Relaxed structures from a DFT study of Al vacancy in Al3Ni (Pnma)

They can include metastable forms and reference structures, such as a clean host or a free molecule. Learned potentials proposed many of the starting structures, and made any amorphous part.

A periodic cell (Al95Ni32), relaxed in r2SCAN:
127
Lattice="-13.1669 0 0 -6.5835 -7.3073 -9.5349 6.5835 -7.3073 9.5349" pbc="T T T"
Al -15.338 -6.893 -8.902
Al -8.739 -6.908 -8.894
Al -12.037 -6.894 -7.786
Al -5.462 -6.902 -7.797
Ni -12.307 -9.128 -6.872
Ni -5.727 -9.142 -6.894
Al -16.4 -5.48 -6.758
Al -9.806 -5.48 -6.76
Al -14.296 -7.727 -6.53
Al -7.7 -7.725 -6.505
Al -10.998 -7.721 -5.391
Al -4.432 -7.729 -5.412
Al -13.118 -5.48 -5.173
Al -6.528 -5.48 -5.166
Ni -15.615 -9.144 -5.05
Ni -9.017 -9.132 -5.021
Ni -10.731 -5.48 -4.524
Ni -4.159 -5.48 -4.513
Al -13.238 -9.13 -4.366
Al -6.64 -9.133 -4.351
Al -15.361 -6.901 -4.164
Al -15.361 -4.059 -4.164
Al -15.354 -11.375 -4.13
Al -8.757 -11.378 -4.123
Al -8.755 -6.888 -4.122
Al -8.755 -4.073 -4.122
Al -12.051 -11.368 -3.015
Al -5.451 -11.367 -3.021
Al -12.046 -6.862 -3.001
Al -5.447 -6.892 -3.018
Al -12.046 -4.098 -3.001
Al -5.447 -4.068 -3.018
Al -9.939 -9.115 -2.774
Al -3.354 -9.13 -2.791
Ni -14.059 -5.48 -2.768
Ni -7.435 -5.48 -2.651
Ni -12.316 -9.119 -2.116
Ni -5.718 -9.133 -2.101
Ni -12.316 -1.842 -2.116
Ni -5.718 -1.827 -2.101
Al -9.821 -12.787 -1.984
Al -3.232 -12.788 -1.98
Al -9.81 -5.48 -1.956
Al -3.191 -5.48 -1.967
Al -14.3 -10.534 -1.75
Al -14.287 -7.677 -1.77
Al -14.287 -3.283 -1.77
Al -7.701 -10.548 -1.741
Al -7.697 -7.719 -1.744
Al -7.696 -3.241 -1.744
Al -10.994 -10.536 -0.642
Al -4.396 -10.541 -0.635
Al -10.985 -7.7 -0.627
Al -4.397 -7.709 -0.632
Al -10.985 -3.261 -0.627
Al -4.397 -3.252 -0.632
Al -13.116 -12.788 -0.405
Al -6.517 -12.787 -0.394
Al -6.511 -5.48 -0.403
Ni -9.009 -9.136 -0.27
Ni -2.413 -9.097 -0.263
Ni -2.414 -1.863 -0.263
Ni -9.009 -1.825 -0.27
Ni -10.739 -12.788 0.266
Ni -4.137 -12.787 0.275
Ni -10.65 -5.48 0.32
Ni -4.144 -5.48 0.279
Al -6.63 -9.131 0.402
Al -0.044 -9.124 0.384
Al -6.63 -1.829 0.402
Al -0.044 -1.837 0.384
Al -8.755 -11.374 0.633
Al -2.156 -11.36 0.641
Al -8.716 -6.906 0.64
Al -2.112 -6.85 0.649
Al -8.716 -4.055 0.64
Al -2.112 -4.111 0.648
Al 1.006 -6.845 1.635
Al 1.006 -4.116 1.635
Al -5.453 -11.374 1.749
Al 1.121 -11.366 1.737
Al -5.466 -6.898 1.743
Al -5.467 -4.062 1.743
Al -9.941 -9.121 1.973
Al -3.351 -9.123 1.988
Al -9.942 -1.84 1.973
Al -3.351 -1.838 1.988
Ni -7.44 -12.787 2.103
Ni -0.852 -12.788 2.111
Ni -7.441 -5.48 2.126
Ni -0.924 -5.48 2.251
Ni 0.857 -9.126 2.641
Ni -5.724 -9.14 2.662
Al -9.851 -5.48 2.754
Al -3.27 -5.48 2.799
Al -7.713 -10.54 3.005
Al -1.117 -10.543 3.03
Al -7.7 -7.718 3.032
Al -1.115 -7.727 3.05
Al -7.7 -3.242 3.032
Al -1.115 -3.233 3.05
Al -4.414 -10.547 4.143
Al 2.151 -10.539 4.122
Al -4.421 -7.721 4.138
Al 2.138 -7.69 4.082
Al 2.137 -3.271 4.082
Al -4.421 -3.24 4.138
Al -6.527 -5.48 4.376
Al 0.065 -5.48 4.41
Ni -9.032 -9.124 4.485
Ni -2.434 -9.136 4.514
Ni 2.434 -5.48 5.035
Ni -4.159 -5.48 5.058
Al -6.655 -9.138 5.169
Al -0.056 -9.135 5.184
Al -8.771 -6.893 5.405
Al -2.173 -6.889 5.412
Al -5.467 -6.9 6.52
Al 1.133 -6.901 6.514
Al 3.229 -9.137 6.743
Al -3.356 -9.153 6.761
Ni -7.447 -5.481 6.882
Ni -0.856 -5.48 6.893
Al -7.716 -7.734 7.785
Al -1.118 -7.72 7.793
Al -4.41 -7.732 8.893
Al 2.188 -7.727 8.9

A periodic cell (Al95Ni32), relaxed in r2SCAN:
127
Lattice="-13.1669 0 0 -6.5835 -7.3073 -9.5349 6.5835 -7.3073 9.5349" pbc="T T T"
Al -15.323 -6.889 -8.887
Al -8.751 -6.899 -8.894
Al -12.037 -6.887 -7.768
Al -5.445 -6.885 -7.79
Ni -12.308 -9.136 -6.887
Ni -5.722 -9.134 -6.903
Al -16.39 -5.478 -6.738
Al -9.794 -5.485 -6.734
Al -14.276 -7.71 -6.499
Al -7.698 -7.725 -6.518
Al -10.989 -7.739 -5.398
Al -4.419 -7.723 -5.411
Al -6.524 -5.485 -5.167
Al -13.073 -5.347 -5.062
Ni -15.604 -9.134 -5.041
Ni -9.006 -9.148 -5.045
Ni -10.708 -5.527 -4.516
Ni -4.157 -5.479 -4.497
Al -13.228 -9.143 -4.369
Al -6.637 -9.135 -4.375
Al -15.341 -11.368 -4.131
Al -8.738 -11.378 -4.137
Al -15.346 -6.893 -4.141
Al -8.736 -6.91 -4.13
Al -15.351 -4.057 -4.101
Al -8.757 -4.084 -4.139
Al -12.044 -11.365 -3.03
Al -5.463 -11.371 -3.033
Al -5.466 -6.901 -3.025
Al -12.064 -6.84 -3.02
Al -5.461 -4.065 -3.02
Al -9.935 -9.134 -2.794
Al -3.367 -9.139 -2.785
Ni -14.089 -5.523 -2.656
Ni -7.435 -5.482 -2.652
Ni -12.309 -9.13 -2.125
Ni -5.734 -9.139 -2.116
Al -9.851 -5.464 -2.055
Ni -5.721 -1.824 -2.11
Ni -12.296 -1.724 -2.104
Al -9.798 -12.764 -1.978
Al -3.236 -12.783 -1.975
Al -3.254 -5.494 -1.979
Al -14.303 -7.74 -1.757
Al -14.104 -3.264 -1.799
Al -7.704 -3.242 -1.75
Al -7.709 -10.55 -1.735
Al -14.296 -10.54 -1.738
Al -7.709 -7.715 -1.736
Al -11.068 -3.28 -0.773
Al -10.995 -7.729 -0.653
Al -4.426 -10.553 -0.63
Al -10.989 -10.538 -0.64
Al -4.428 -7.726 -0.63
Al -4.412 -3.244 -0.636
Al -13.105 -12.779 -0.395
Al -6.516 -12.784 -0.386
Al -13.103 -5.505 -0.44
Al -6.526 -5.478 -0.397
Ni -9.01 -9.131 -0.255
Ni -9.016 -1.829 -0.275
Ni -2.414 -1.841 -0.298
Ni -2.448 -9.14 -0.249
Ni -10.74 -5.476 0.21
Ni -10.722 -12.775 0.269
Ni -4.149 -12.79 0.283
Ni -4.146 -5.482 0.278
Al -6.643 -9.14 0.426
Al -0.065 -9.129 0.399
Al -6.641 -1.825 0.395
Al -0.046 -1.808 0.376
Al -2.172 -11.377 0.648
Al -8.761 -6.886 0.638
Al -2.174 -6.905 0.636
Al -8.79 -4.065 0.62
Al -2.138 -4.069 0.591
Al -8.741 -11.371 0.659
Al 1.132 -11.371 1.745
Al 1.131 -6.89 1.725
Al -5.467 -4.07 1.745
Al 1.136 -4.058 1.702
Al -5.45 -11.378 1.787
Al -5.46 -6.903 1.757
Al -3.366 -9.187 2.031
Al -9.931 -9.13 1.99
Al -9.938 -1.825 1.964
Al -3.346 -1.837 1.965
Ni -7.431 -12.787 2.149
Ni -0.846 -12.789 2.111
Ni -7.448 -5.479 2.108
Ni -0.848 -5.484 2.091
Ni 0.86 -9.133 2.644
Ni -5.727 -9.146 2.698
Al -9.821 -5.473 2.777
Al -3.222 -5.469 2.767
Al -7.716 -10.548 3.047
Al -1.109 -10.549 3.029
Al -7.7 -7.719 3.042
Al -1.119 -7.724 3.021
Al -7.719 -3.237 3.005
Al -1.112 -3.249 3.005
Al 2.163 -10.543 4.133
Al 2.156 -7.71 4.12
Al -4.408 -3.241 4.121
Al 2.167 -3.247 4.106
Al -4.421 -7.73 4.154
Al -4.48 -10.568 4.295
Al -6.526 -5.477 4.362
Al 0.064 -5.487 4.353
Ni -9.039 -9.121 4.5
Ni -2.438 -9.139 4.501
Ni -4.143 -5.48 5.026
Ni 2.432 -5.478 5.032
Al -6.698 -9.165 5.247
Al -0.065 -9.133 5.176
Al -8.764 -6.887 5.413
Al -2.165 -6.896 5.405
Al 1.127 -6.895 6.513
Al -5.457 -6.848 6.528
Al -3.375 -9.168 6.743
Al 3.256 -9.148 6.772
Ni -7.447 -5.463 6.886
Ni -0.853 -5.483 6.888
Al -7.715 -7.704 7.788
Al -1.128 -7.725 7.79
Al -4.386 -7.707 8.9
Al 2.176 -7.72 8.897
